Relaxed structures: Cmcm ScGe2(010) on Fm-3m SrS(100)

5 cells of ScGe2(010) on 4 of SrS(100), with [201] along [011]; the film is strained by +0.9% and −1.5% in the plane and +0.5% along its normal. The learned potential PET-MAD placed the film on the substrate, for up to three pairs of terminations. DFT then relaxed up to 6 Å on each side of the interface, with the rest of the substrate held and the rest of the film rigid, and the same atoms of each slab alone.

The interface (40 Ge, 24 S, 20 Sc and 24 Sr atoms), relaxed in r2SCAN+rVV10:
108
Lattice="8.5205 0 0 0 8.5205 0 0 0 44.8" pbc="T T F"
S 0.004 0.003 7.17
S 4.264 0.003 7.17
Sr 2.134 2.133 7.216
Sr 6.394 2.133 7.216
S 0.004 4.264 7.17
S 4.264 4.264 7.17
Sr 2.134 6.393 7.216
Sr 6.394 6.393 7.216
Sr 0.005 0.004 10.158
Sr 4.265 0.004 10.158
S 2.133 2.134 10.173
S 6.393 2.134 10.173
Sr 0.005 4.264 10.158
Sr 4.265 4.264 10.158
S 2.133 6.395 10.173
S 6.393 6.395 10.173
S 0 0 13.18
S 4.26 0 13.18
Sr 2.13 2.13 13.18
Sr 6.39 2.13 13.18
S 0 4.26 13.18
S 4.26 4.26 13.18
Sr 2.13 6.39 13.18
Sr 6.39 6.39 13.18
Sr 0 0 16.192
Sr 4.26 0 16.192
S 2.13 2.13 16.192
S 6.39 2.13 16.192
Sr 0 4.26 16.192
Sr 4.26 4.26 16.192
S 2.13 6.39 16.192
S 6.39 6.39 16.192
Sr 2.141 2.123 19.205
Sr 6.394 2.138 19.205
S -0.001 4.255 19.174
S 4.261 4.255 19.162
Sr 2.126 6.371 19.205
Sr 6.38 6.386 19.203
S 0 8.515 19.249
S 4.261 8.515 19.17
Sr 4.26 4.248 22.131
Sr 8.517 4.256 22.122
Sr 4.26 8.507 22.099
S 2.27 2.053 22.235
S 6.448 2.25 22.231
S 2.074 6.248 22.229
S 6.254 6.445 22.235
Sr 0.001 8.515 22.219
Sc 5.269 6.72 24.947
Sc 3.264 1.749 24.953
Sc 6.779 3.228 24.966
Sc 1.753 5.234 24.972
Ge 4.267 4.234 25.369
Ge 5.891 0.739 25.48
Ge 0.807 2.606 25.458
Ge 7.723 5.855 25.457
Ge 2.644 7.727 25.48
Sc 0.007 8.49 25.549
Ge 5.061 2.52 27.168
Ge 0.005 4.231 27.231
Ge 3.474 5.945 27.167
Ge 1.752 0.852 27.449
Ge 6.78 7.611 27.448
Sc 7.637 1.728 27.948
Sc 2.548 3.429 27.9
Sc 5.985 5.035 27.899
Sc 0.896 6.735 27.948
Sc 4.266 8.492 27.924
Ge 5.974 0.823 30.095
Ge 3.411 1.674 30.133
Ge 0.862 2.527 30.095
Ge 6.819 3.378 30.133
Ge 4.27 4.231 30.095
Ge 1.707 5.082 30.133
Ge 7.678 5.935 30.095
Ge 5.115 6.786 30.133
Ge 2.566 7.639 30.095
Ge 0.003 8.49 30.133
Sc 1.708 0.826 32.323
Sc 5.117 2.53 32.323
Sc 0.004 4.234 32.323
Sc 3.413 5.938 32.323
Sc 6.821 7.642 32.323
Ge 7.672 1.678 33.032
Ge 2.56 3.382 33.032
Ge 5.968 5.086 33.032
Ge 0.856 6.79 33.032
Ge 4.264 8.494 33.032
Ge 3.415 1.681 34.735
Ge 6.823 3.385 34.735
Ge 1.71 5.089 34.735
Ge 5.119 6.793 34.735
Ge 0.006 8.497 34.735
Sc 5.97 0.827 35.347
Sc 0.857 2.531 35.347
Sc 4.266 4.236 35.347
Sc 7.674 5.94 35.347
Sc 2.562 7.644 35.347
Ge 1.708 0.834 37.623
Ge 7.674 1.679 37.617
Ge 5.117 2.538 37.623
Ge 2.561 3.383 37.617
Ge 0.004 4.242 37.623
Ge 5.969 5.087 37.617
Ge 3.413 5.946 37.623
Ge 0.857 6.791 37.617
Ge 6.821 7.65 37.623
Ge 4.265 8.495 37.617

The strained slab of Cmcm ScGe2(010) alone (40 Ge and 20 Sc atoms), relaxed in r2SCAN+rVV10:
60
Lattice="8.5205 0 0 0 8.5205 0 0 0 25.6" pbc="T T F"
Sc 3.421 1.666 6.597
Sc 6.829 3.37 6.597
Sc 1.716 5.074 6.597
Sc 5.125 6.778 6.597
Sc 0.012 8.482 6.597
Ge 5.977 0.814 6.904
Ge 0.864 2.518 6.904
Ge 4.272 4.222 6.904
Ge 7.681 5.926 6.904
Ge 2.568 7.63 6.904
Ge 1.716 0.813 8.746
Ge 5.125 2.517 8.746
Ge 0.012 4.222 8.746
Ge 3.421 5.926 8.747
Ge 6.829 7.63 8.746
Sc 7.681 1.666 9.356
Sc 2.569 3.37 9.356
Sc 5.977 5.074 9.356
Sc 0.864 6.778 9.356
Sc 4.273 8.482 9.356
Ge 5.981 0.812 11.521
Ge 0.869 2.516 11.521
Ge 4.277 4.22 11.521
Ge 7.685 5.924 11.521
Ge 2.573 7.628 11.521
Ge 3.418 1.663 11.559
Ge 6.826 3.367 11.559
Ge 1.714 5.071 11.559
Ge 5.122 6.775 11.559
Ge 0.01 8.479 11.559
Sc 1.715 0.815 13.749
Sc 5.123 2.519 13.749
Sc 0.011 4.223 13.749
Sc 3.419 5.927 13.749
Sc 6.828 7.631 13.749
Ge 7.679 1.667 14.458
Ge 2.567 3.371 14.458
Ge 5.975 5.075 14.458
Ge 0.863 6.779 14.458
Ge 4.271 8.483 14.458
Ge 3.421 1.67 16.16
Ge 6.83 3.374 16.16
Ge 1.717 5.078 16.16
Ge 5.126 6.782 16.16
Ge 0.013 8.486 16.16
Sc 5.977 0.816 16.773
Sc 0.864 2.52 16.773
Sc 4.272 4.224 16.773
Sc 7.681 5.928 16.773
Sc 2.568 7.633 16.773
Ge 1.715 0.823 19.048
Ge 7.68 1.668 19.042
Ge 5.124 2.527 19.048
Ge 2.568 3.372 19.042
Ge 0.011 4.231 19.048
Ge 5.976 5.076 19.042
Ge 3.42 5.935 19.048
Ge 0.864 6.78 19.042
Ge 6.828 7.639 19.048
Ge 4.272 8.484 19.042

The interface (40 Ge, 24 S, 20 Sc and 24 Sr atoms), relaxed in r2SCAN+rVV10:
108
Lattice="8.5205 0 0 0 8.5205 0 0 0 44.8" pbc="T T F"
S 0.004 0.003 7.094
S 4.264 0.003 7.094
Sr 2.134 2.133 7.14
Sr 6.394 2.133 7.14
S 0.004 4.264 7.094
S 4.264 4.264 7.094
Sr 2.134 6.393 7.14
Sr 6.394 6.393 7.14
Sr 0.005 0.004 10.082
Sr 4.265 0.004 10.082
S 2.133 2.134 10.097
S 6.393 2.134 10.097
Sr 0.005 4.264 10.082
Sr 4.265 4.264 10.082
S 2.133 6.395 10.097
S 6.393 6.395 10.097
S 0 0 13.104
S 4.26 0 13.104
Sr 2.13 2.13 13.104
Sr 6.39 2.13 13.104
S 0 4.26 13.104
S 4.26 4.26 13.104
Sr 2.13 6.39 13.104
Sr 6.39 6.39 13.104
Sr 0 0 16.116
Sr 4.26 0 16.116
S 2.13 2.13 16.116
S 6.39 2.13 16.116
Sr 0 4.26 16.116
Sr 4.26 4.26 16.116
S 2.13 6.39 16.116
S 6.39 6.39 16.116
S 0.003 0.007 19.136
S 4.264 0.007 19.139
Sr 2.134 2.133 19.117
Sr 6.394 2.133 19.105
S 0.004 4.259 19.138
S 4.264 4.259 19.137
Sr 2.134 6.393 19.102
Sr 6.394 6.393 19.099
S 6.397 6.396 21.932
S 2.137 2.135 21.979
Sr 4.276 -0.001 22.194
Sr 0.003 4.272 22.193
Sr 4.264 4.275 22.192
S 2.138 6.399 22.213
Sr 0.009 8.518 22.187
S 6.4 2.139 22.293
Ge 2.16 6.416 24.647
Ge 6.417 2.152 24.712
Ge 2.967 0.433 25.317
Ge 0.446 1.366 25.323
Ge 3.868 2.939 25.326
Ge 1.354 3.868 25.32
Ge 7.248 4.718 25.331
Ge 4.708 5.603 25.278
Ge 8.125 7.23 25.279
Ge 5.589 8.11 25.341
Sc 2.16 2.151 27.435
Sc 7.304 0.39 27.47
Sc 5.537 3.917 27.465
Sc 0.408 5.549 27.481
Sc 3.914 7.28 27.492
Ge 4.744 1.313 28.123
Ge 8.099 2.995 28.121
Ge 2.991 4.728 28.148
Ge 6.421 6.413 28.216
Ge 1.33 8.099 28.15
Ge 0.456 1.302 29.837
Ge 3.865 3.006 29.837
Ge 7.273 4.71 29.837
Ge 2.161 6.414 29.837
Ge 5.569 8.118 29.837
Sc 3.013 0.449 30.547
Sc 6.421 2.153 30.547
Sc 1.309 3.857 30.547
Sc 4.717 5.561 30.547
Sc 8.126 7.265 30.547
Ge 4.721 1.297 32.737
Ge 8.129 3.001 32.737
Ge 3.017 4.705 32.737
Ge 6.425 6.41 32.737
Ge 1.313 8.114 32.737
Ge 7.27 0.444 32.775
Ge 2.158 2.148 32.775
Ge 5.566 3.852 32.775
Ge 0.454 5.556 32.775
Ge 3.862 7.26 32.775
Sc 0.453 1.299 34.934
Sc 3.861 3.003 34.934
Sc 7.269 4.707 34.934
Sc 2.157 6.412 34.934
Sc 5.565 8.116 34.934
Ge 3.009 0.448 35.659
Ge 6.418 2.152 35.659
Ge 1.305 3.856 35.659
Ge 4.713 5.56 35.659
Ge 8.122 7.264 35.659
Ge 7.27 0.45 37.486
Ge 2.158 2.154 37.486
Ge 5.566 3.858 37.486
Ge 0.454 5.562 37.486
Ge 3.862 7.266 37.486
Sc 4.713 1.302 37.737
Sc 8.122 3.006 37.737
Sc 3.009 4.711 37.737
Sc 6.418 6.415 37.737
Sc 1.305 8.119 37.737

The strained slab of Cmcm ScGe2(010) alone (40 Ge and 20 Sc atoms), relaxed in r2SCAN+rVV10:
60
Lattice="8.5205 0 0 0 8.5205 0 0 0 25.6" pbc="T T F"
Ge 3.02 0.457 6.634
Ge 0.464 1.308 6.588
Ge 6.429 2.16 6.634
Ge 3.871 3.011 6.586
Ge 1.317 3.864 6.636
Ge 7.279 4.715 6.586
Ge 4.724 5.568 6.634
Ge 2.167 6.42 6.584
Ge 8.133 7.272 6.635
Ge 5.577 8.124 6.586
Sc 7.28 0.455 8.788
Sc 2.168 2.159 8.789
Sc 5.576 3.863 8.787
Sc 0.464 5.567 8.787
Sc 3.872 7.272 8.787
Ge 4.724 1.307 9.441
Ge 8.132 3.011 9.441
Ge 3.02 4.715 9.441
Ge 6.428 6.419 9.441
Ge 1.316 8.123 9.441
Ge 0.464 1.307 11.144
Ge 3.872 3.011 11.144
Ge 7.28 4.715 11.144
Ge 2.168 6.42 11.144
Ge 5.576 8.124 11.144
Sc 3.02 0.455 11.854
Sc 6.428 2.159 11.854
Sc 1.316 3.863 11.854
Sc 4.724 5.567 11.854
Sc 8.133 7.271 11.854
Ge 4.728 1.303 14.044
Ge 8.136 3.007 14.044
Ge 3.024 4.711 14.044
Ge 6.432 6.415 14.044
Ge 1.32 8.119 14.044
Ge 7.277 0.449 14.082
Ge 2.165 2.154 14.082
Ge 5.573 3.858 14.082
Ge 0.461 5.562 14.082
Ge 3.869 7.266 14.082
Sc 0.46 1.305 16.241
Sc 3.868 3.009 16.241
Sc 7.276 4.713 16.241
Sc 2.164 6.417 16.241
Sc 5.572 8.121 16.241
Ge 3.016 0.453 16.966
Ge 6.425 2.157 16.966
Ge 1.312 3.861 16.966
Ge 4.72 5.566 16.966
Ge 8.129 7.27 16.966
Ge 7.277 0.456 18.793
Ge 2.165 2.16 18.793
Ge 5.573 3.864 18.793
Ge 0.461 5.568 18.793
Ge 3.869 7.272 18.793
Sc 4.72 1.308 19.044
Sc 8.129 3.012 19.044
Sc 3.016 4.716 19.044
Sc 6.425 6.42 19.044
Sc 1.312 8.124 19.044
